Relaxed surfaces of SnCu4Ag (F-43m)

Miller indices refer to the conventional cell with roughly a = 7.0 Å. A slab's termination, or an adsorbate's site, needn't be the most stable one. Unless it was free, the lattice is the bulk crystal's, which may come from another functional.

A (111) slab (4 Ag, 16 Cu and 4 Sn atoms), relaxed in r2SCAN with the first 8 atoms held:
24
Lattice="4.9366 0 0 -2.4683 4.2752 0 0 0 29.0102" pbc="T T F"
Ag 0 0 12.741
Cu 2.468 1.425 13.241
Sn 0 2.85 13.749
Cu 1.231 0.711 15.261
Cu 3.706 0.711 15.261
Cu 2.468 2.854 15.261
Ag 0 2.85 16.772
Cu 0 0 17.272
Cu 0 1.41 7.317
Cu -1.247 3.57 7.317
Cu 1.247 3.57 7.317
Ag 2.468 1.425 8.447
Cu 0 2.85 9.242
Sn 0 0 9.786
Cu 2.468 0.007 11.225
Cu 1.24 2.134 11.225
Cu 3.697 2.134 11.225
Sn 2.468 1.425 17.745
Cu 0 1.436 19.265
Cu -1.224 3.557 19.265
Cu 1.224 3.557 19.265
Ag 2.468 1.425 20.899
Cu 0 2.85 21.325
Sn 0 0 21.606

A (111) slab (8 Ag, 32 Cu and 8 Sn atoms), relaxed in r2SCAN with the first 22 atoms held:
48
Lattice="4.9366 0 0 0 8.5505 0 0 0 30.523" pbc="T T F"
Cu 1.231 0.711 12.744
Cu 3.706 0.711 12.744
Cu 2.468 2.854 12.744
Cu 1.237 4.986 12.744
Cu 3.699 4.986 12.744
Cu 0 7.129 12.744
Ag 0 2.85 14.254
Ag 2.468 7.125 14.254
Cu 0 0 14.754
Cu 2.468 4.275 14.754
Sn 2.468 1.425 15.261
Sn 0 5.7 15.261
Cu 0 1.429 16.774
Cu 1.231 3.561 16.774
Cu 3.706 3.561 16.774
Cu 2.468 5.704 16.774
Cu 1.237 7.836 16.774
Cu 3.699 7.836 16.774
Ag 2.468 1.425 18.285
Ag 0 5.7 18.285
Cu 0 2.85 18.785
Cu 2.468 7.125 18.785
Sn 0 0.083 7.48
Cu 2.468 0.063 8.645
Cu 1.207 2.184 8.74
Cu 3.73 2.184 8.74
Cu 0 4.319 8.753
Cu 1.232 6.52 8.771
Cu 3.705 6.52 8.771
Ag 2.468 4.324 9.866
Ag 0 0.031 10.36
Cu 2.468 1.464 10.698
Cu 0 5.685 10.718
Sn 0 2.884 11.305
Sn 2.468 7.1 11.305
Sn 0 0.017 19.231
Sn 2.468 4.235 19.214
Cu 1.229 6.359 20.73
Cu 3.707 6.359 20.73
Cu 2.468 8.534 20.743
Cu 1.235 2.14 20.838
Cu 3.702 2.14 20.838
Cu 0 4.251 20.881
Ag 2.468 4.187 22.201
Ag 0 0.074 22.268
Cu 2.468 1.237 22.751
Cu 0 5.918 22.788
Sn 2.468 7.02 23.117

A (100) slab (8 Ag, 32 Cu and 8 Sn atoms), relaxed in r2SCAN:
48
Lattice="6.9815 0 0 0 6.9815 0 0 0 28.3629" pbc="T T F"
Ag 5.236 1.745 7.663
Cu 2.709 1.025 8.202
Cu 0.782 2.466 8.202
Cu 5.956 4.273 8.202
Cu 4.516 6.199 8.202
Sn 3.288 3.693 8.628
Sn 0.202 6.779 8.628
Cu 0.874 4.365 9.73
Cu 2.617 6.108 9.73
Cu 4.342 0.852 9.996
Cu 6.13 2.639 9.996
Ag 1.745 1.745 10.73
Ag 5.236 5.236 10.73
Cu 2.626 4.355 11.475
Cu 0.865 6.117 11.475
Cu 6.126 0.856 11.619
Cu 4.347 2.635 11.619
Sn 3.496 0.006 12.469
Sn 6.976 3.485 12.469
Cu 0.918 0.82 13.307
Cu 2.572 2.671 13.307
Cu 4.31 4.409 13.307
Cu 6.162 6.063 13.307
Ag 5.236 1.745 14.21
Ag 1.745 5.236 14.153
Cu 2.671 0.918 15.056
Cu 0.82 2.572 15.056
Cu 6.063 4.31 15.056
Cu 4.409 6.162 15.056
Sn 3.485 3.496 15.894
Sn 0.006 6.976 15.894
Cu 0.856 4.347 16.744
Cu 2.635 6.126 16.744
Cu 4.355 0.865 16.888
Cu 6.117 2.626 16.888
Ag 1.745 1.745 17.633
Ag 5.236 5.236 17.633
Cu 2.639 4.342 18.367
Cu 0.852 6.13 18.367
Cu 6.108 0.874 18.633
Cu 4.365 2.617 18.633
Sn 3.693 0.202 19.735
Sn 6.779 3.288 19.735
Cu 1.025 0.782 20.161
Cu 2.466 2.709 20.161
Cu 4.273 4.516 20.161
Cu 6.199 5.956 20.161
Ag 1.745 5.236 20.7

A (110) slab (5 Ag, 20 Cu and 5 Sn atoms), relaxed in r2SCAN:
30
Lattice="4.9366 0 0 0 6.9815 0 0 0 26.7352" pbc="T T F"
Cu 0 2.355 7.484
Cu 1.229 4.349 8.431
Cu 3.708 4.349 8.431
Sn 0 6.834 8.405
Ag 2.468 1.864 8.511
Cu 2.468 6.184 9.497
Cu 0 2.709 9.768
Cu 1.23 0.872 10.873
Cu 3.707 0.872 10.873
Ag 0 5.294 10.927
Sn 2.468 3.537 10.987
Cu 2.468 6.124 12.091
Cu 0 2.62 12.159
Sn 0 0.041 13.368
Ag 2.468 1.703 13.368
Cu 1.223 4.402 13.368
Cu 3.714 4.402 13.368
Cu 0 2.62 14.576
Cu 2.468 6.124 14.644
Sn 2.468 3.537 15.749
Ag 0 5.294 15.809
Cu 1.23 0.872 15.863
Cu 3.707 0.872 15.863
Cu 0 2.709 16.967
Cu 2.468 6.184 17.238
Ag 2.468 1.864 18.224
Cu 1.229 4.349 18.304
Cu 3.708 4.349 18.304
Sn 0 6.834 18.33
Cu 0 2.355 19.251

A (311) slab (5 Ag, 20 Cu and 5 Sn atoms), relaxed in r2SCAN with the first 11 atoms held:
30
Lattice="4.9366 0 0 -2.4683 8.1865 0 0 0 24.1362" pbc="T T F"
Cu 1.237 2.604 10.36
Cu 3.699 2.604 10.36
Cu 0 6.696 10.355
Ag 2.468 5.21 10.621
Cu 2.468 0.748 11.41
Sn 0 4.465 12.2
Cu 2.468 2.975 12.46
Cu -1.237 7.069 12.465
Cu 1.237 7.069 12.465
Ag 0 1.488 12.726
Cu 2.468 5.213 13.515
Cu 0 0.01 7.494
Sn 2.468 3.707 8.064
Cu 0 2.277 8.229
Cu -1.25 6.277 8.283
Cu 1.25 6.277 8.283
Ag 2.468 0.7 8.382
Cu 0 4.467 9.308
Sn 0 0.005 10.187
Sn 2.468 0.754 14.229
Cu 2.468 7.49 14.53
Cu 1.227 3.354 14.572
Cu 3.709 3.354 14.572
Ag 0 5.982 14.817
Cu 0 1.554 15.765
Sn 2.468 5.259 16.401
Cu 0 3.944 16.593
Cu -1.211 7.781 16.578
Cu 1.211 7.781 16.578
Ag 2.468 2.152 16.775

A (331) slab (7 Ag, 28 Cu and 7 Sn atoms), relaxed in r2SCAN with the first 16 atoms held:
42
Lattice="4.9366 0 0 2.4683 10.7591 0 0 0 25.4088" pbc="T T F"
Sn 2.468 3.964 10.601
Cu 1.237 1.413 11.202
Cu 3.699 1.413 11.202
Cu 2.468 6.797 11.198
Ag 2.468 9.627 11.802
Cu 4.937 3.401 12.005
Sn 4.937 7.928 12.203
Cu 2.468 0.001 12.8
Cu 3.706 5.377 12.804
Cu 6.168 5.377 12.804
Ag 2.468 2.831 13.404
Cu 2.468 7.364 13.607
Sn 4.937 1.133 13.804
Cu 4.937 3.965 14.401
Cu 3.699 9.341 14.405
Cu 6.174 9.341 14.405
Cu 4.937 2.079 7.456
Sn 4.937 6.652 7.594
Cu 1.231 4.199 7.991
Cu 3.707 4.199 7.988
Cu 4.939 9.772 8.105
Ag 2.468 1.731 8.519
Cu 2.47 6.163 8.755
Sn 2.469 10.63 8.952
Cu 3.698 8.177 9.541
Cu 6.177 8.176 9.54
Cu 4.936 2.873 9.646
Ag 4.937 5.665 10.292
Cu 4.938 10.166 10.458
Ag 4.937 6.833 14.971
Cu 2.468 0.58 15.146
Sn 2.468 5.127 15.264
Cu 1.229 2.51 16.044
Cu 3.707 2.509 16.044
Cu 2.469 8.041 16.094
Ag 4.936 0.03 16.572
Cu 4.935 4.481 16.846
Sn 4.936 8.967 17.054
Cu 2.468 0.911 17.475
Cu 3.704 6.468 17.478
Cu 6.168 6.467 17.477
Ag 2.469 4.038 17.898

A (211) slab (8 Ag, 32 Cu and 8 Sn atoms), relaxed in r2SCAN with the first 18 atoms held:
48
Lattice="4.9366 0 0 0 12.0922 0 0 0 25.0863" pbc="T T F"
Sn 0 0 10.761
Cu 0 4.538 10.761
Ag 0 9.069 10.761
Cu 2.468 10.579 10.757
Cu 1.237 2.518 11.475
Cu 3.699 2.518 11.475
Cu 2.468 0.508 12.186
Ag 2.468 5.038 12.186
Cu 0 6.549 12.182
Sn 2.468 8.061 12.186
Cu 1.231 10.579 12.9
Cu 3.706 10.579 12.9
Ag 0 1.008 13.611
Cu 2.468 2.518 13.607
Sn 0 4.031 13.611
Cu 0 8.569 13.611
Cu 1.237 6.549 14.325
Cu 3.699 6.549 14.325
Cu 1.236 2.694 7.39
Cu 3.701 2.694 7.39
Cu 0 0.561 7.936
Ag 0 5.095 7.991
Cu 2.468 6.465 7.971
Sn 0 8.088 7.998
Cu 1.201 10.588 8.631
Cu 3.736 10.588 8.631
Ag 2.468 0.876 9.018
Cu 2.468 8.59 9.247
Cu 0 2.472 9.4
Sn 2.468 4.074 9.356
Cu 1.233 6.597 10.087
Cu 3.703 6.597 10.087
Ag 2.468 9.012 14.945
Cu 2.468 4.529 14.994
Cu 0 10.571 15.04
Sn 2.468 12.026 14.955
Cu 1.224 2.485 15.685
Cu 3.713 2.485 15.685
Cu 0 0.515 16.523
Ag 0 5.125 16.499
Cu 2.468 6.432 16.524
Sn 0 8.079 16.593
Cu 1.252 10.605 17.143
Cu 3.685 10.605 17.143
Cu 2.468 8.568 17.603
Ag 2.468 0.956 17.683
Sn 2.468 3.933 17.707
Cu 0 2.693 17.776

A (210) slab (7 Ag, 28 Cu and 7 Sn atoms), relaxed in r2SCAN with the first 15 atoms held:
42
Lattice="6.9815 0 0 -3.4907 7.8055 0 0 0 24.9384" pbc="T T F"
Ag 1.745 0.781 10.713
Cu 0.87 3.511 11.101
Cu 2.62 7.412 11.105
Sn 0 6.244 11.494
Cu 4.361 1.172 11.887
Cu 2.62 5.077 11.883
Ag -1.745 3.903 12.275
Cu 2.62 2.729 12.666
Cu -2.62 6.634 12.662
Sn 0 1.561 13.055
Cu 2.62 0.393 13.444
Cu 0.87 4.294 13.448
Ag 1.745 7.025 13.836
Cu 4.361 1.95 14.223
Cu -0.87 5.851 14.227
Cu 2.678 3.419 7.434
Cu 1.171 7.477 7.433
Ag 5.145 2.351 7.806
Cu 2.648 1.084 7.963
Cu 4.253 5.073 8.1
Sn -3.319 7.754 8.288
Cu -0.823 6.56 8.645
Cu 0.825 2.606 8.722
Ag 1.615 5.349 8.987
Cu -0.873 4.26 9.526
Cu 4.294 0.34 9.628
Sn 3.447 3.152 10.054
Cu 6.119 1.924 10.34
Cu -2.562 5.906 10.345
Sn 3.476 4.681 14.518
Cu -0.859 3.507 14.957
Cu -2.637 7.391 14.989
Ag 1.812 2.349 15.347
Cu 6.109 1.166 15.834
Cu 0.765 5.191 15.876
Sn 3.58 0.022 16.209
Cu 4.38 2.77 16.573
Cu 2.638 6.643 16.581
Ag -1.915 5.449 16.878
Cu 1.072 0.514 17.167
Cu 2.54 4.236 17.151
Sn -0.007 3.146 17.527
